Relaxed surfaces of Ti2SeS3 (P-3m1)

Miller indices refer to the conventional cell with roughly a = 6.9 Å, c = 6.1 Å. A slab's termination, or an adsorbate's site, needn't be the most stable one. Unless it was free, the lattice is the bulk crystal's, which may come from another functional.

A (0001) slab (12 S, 4 Se and 8 Ti atoms), relaxed in r2SCAN:
24
Lattice="6.9122 0 0 -3.4561 5.9862 0 0 0 23.9503" pbc="T T F"
Se 0 3.991 7.342
S 1.733 1 7.551
S 5.18 1 7.551
S 3.456 3.986 7.551
Ti 0 0 8.932
Ti -1.727 2.994 8.932
Ti 1.727 2.994 8.932
Ti 0 5.984 8.932
S 0 2.001 10.314
S -1.723 4.986 10.314
S 1.723 4.986 10.314
Se 3.456 1.995 10.51
Se 0 3.991 13.44
S 1.733 1 13.637
S 5.18 1 13.637
S 3.456 3.985 13.637
Ti 0 0 15.019
Ti 3.456 0.002 15.018
Ti 1.73 2.992 15.018
Ti 5.183 2.992 15.018
S 0 2.001 16.399
S -1.724 4.986 16.399
S 1.724 4.986 16.399
Se 3.456 1.995 16.608
